Relaxed surfaces of LaAs2Na3 (P-3m1)

Miller indices refer to the conventional cell with roughly a = 4.7 Å, c = 7.5 Å. A slab's termination, or an adsorbate's site, needn't be the most stable one. Unless it was free, the lattice is the bulk crystal's, which may come from another functional.

A (0001) slab (8 As, 4 La and 12 Na atoms), relaxed in r2SCAN:
24
Lattice="4.7221 0 0 0 8.1789 0 0 0 30.5383" pbc="T T F"
Na 0 0.06 8.178
Na 0 2.98 8.859
Na 2.361 6.545 9.054
As 2.361 1.277 9.65
As 0 5.507 10.025
La 2.361 4.031 11.491
La 0 8.178 11.577
As 0 2.694 13.219
As 2.361 6.839 13.286
Na 0 5.422 13.945
Na 2.361 1.38 14.158
Na 2.361 4.215 15.269
Na 0 8.053 15.269
Na 0 2.71 16.38
Na 2.361 6.847 16.593
As 2.361 1.396 17.32
As 0 5.43 17.252
La 0 0.059 19.047
La 2.361 4.09 18.962
As 2.361 6.762 20.514
As 0 2.812 20.888
Na 0 5.723 21.484
Na 2.361 1.109 21.679
Na 2.361 4.03 22.361

A (0001) slab (4 As, 2 La and 6 Na atoms), relaxed in r2SCAN with the first 5 atoms held:
12
Lattice="4.7221 0 0 -2.3611 4.0895 0 0 0 29.3416" pbc="T T F"
As 0 2.726 13.254
Na 2.361 1.363 14.072
Na 0 0 15.269
Na 0 2.726 16.466
As 2.361 1.363 17.284
Na 0 0 7.822
Na 0 2.726 9.339
As 2.361 1.363 9.792
La 0 0 11.61
La 0 0 19.085
As 0 2.726 20.519
Na 2.361 1.363 21.683

A (01-11) slab (16 As, 8 La and 24 Na atoms), relaxed in r2SCAN with the first 18 atoms held:
48
Lattice="4.7221 0 0 0 16.9957 0 0 0 29.9792" pbc="T T F"
As 2.361 8.311 12.825
As 0 16.809 12.825
La 2.361 1.968 13.197
La 0 10.466 13.197
As 0 4.123 13.569
As 2.361 12.621 13.569
Na 2.361 5.496 14.371
Na 0 13.994 14.371
Na 0 7.201 14.99
Na 2.361 15.699 14.99
Na 0 0.408 15.609
Na 2.361 8.906 15.609
As 2.361 1.781 16.41
As 0 10.279 16.41
La 0 3.936 16.782
La 2.361 12.434 16.782
As 2.361 6.091 17.154
As 0 14.589 17.154
Na 2.361 6.259 7.324
Na 0 3.463 8.187
Na 0 13.295 8.265
As 0 6.471 8.963
As 2.361 14.899 9.294
As 2.361 2.087 9.816
La 0 16.876 9.784
La 2.361 8.742 9.92
As 0 10.617 10.085
Na 2.361 5.082 10.31
Na 2.361 12.17 10.472
Na 0 3.249 10.97
Na 0 13.619 11.361
Na 0 6.703 11.959
Na 2.361 15.334 12.088
Na 0 7.565 17.891
Na 2.361 16.197 18.021
Na 2.361 9.28 18.618
Na 2.361 2.655 19.009
Na 0 10.73 19.507
Na 0 0.822 19.669
As 2.361 12.283 19.894
La 0 14.157 20.059
As 0 3.816 20.163
La 2.361 6.024 20.195
As 0 8.001 20.685
As 2.361 16.429 21.017
Na 2.361 9.604 21.715
Na 2.361 2.441 21.792
Na 0 16.641 22.655

A (01-12) slab (10 As, 5 La and 15 Na atoms), relaxed in r2SCAN with the first 6 atoms held:
30
Lattice="4.7221 0 0 0 11.0628 0 0 0 27.3471" pbc="T T F"
As 2.361 8.206 13.327
Na 0 9.765 13.64
Na 2.361 0.515 13.674
Na 0 2.329 13.707
La 0 6.047 13.674
As 2.361 3.888 14.02
Na 0 8.249 6.707
Na 0 3.72 7.862
As 2.361 2.162 7.987
As 2.361 8.959 8.218
La 0 0.341 8.402
Na 2.361 5.896 8.434
Na 0 8.116 9.952
As 0 5.154 10.465
La 2.361 3.026 10.906
Na 2.361 10.136 10.981
Na 2.361 6.581 11.154
As 0 0.821 11.309
As 0 0.21 16.038
Na 2.361 5.512 16.193
Na 2.361 1.958 16.366
La 2.361 9.068 16.441
As 0 6.939 16.882
Na 0 3.977 17.395
La 0 0.69 18.945
Na 2.361 6.198 18.913
As 2.361 3.134 19.129
As 2.361 9.932 19.36
Na 0 8.374 19.485
Na 0 3.845 20.64

A (11-20) slab (10 As, 5 La and 15 Na atoms), relaxed in r2SCAN with the first 6 atoms held:
30
Lattice="7.4492 0 0 0 8.1789 0 0 0 25.0842" pbc="T T F"
La 0 0 12.542
Na 3.725 0 12.542
Na 2.528 2.726 12.542
As 5.739 2.726 12.542
As 1.71 5.453 12.542
Na 4.921 5.453 12.542
Na 1.238 3.09 6.835
Na 6.211 5.088 6.835
Na 3.725 0 7.696
As 5.902 2.425 7.701
As 1.548 5.754 7.701
La 0 0 8.385
Na 3.725 4.089 8.817
As 1.783 1.388 10.19
Na 4.764 1.488 10.176
Na 2.685 6.691 10.176
As 5.667 6.791 10.19
La 0 4.089 10.269
La 0 4.089 14.815
As 1.783 1.388 14.894
Na 4.764 1.488 14.909
Na 2.685 6.691 14.909
As 5.667 6.791 14.894
Na 3.725 4.089 16.267
La 0 0 16.699
Na 3.725 0 17.388
As 5.902 2.425 17.383
As 1.548 5.754 17.383
Na 1.238 3.09 18.249
Na 6.211 5.088 18.249
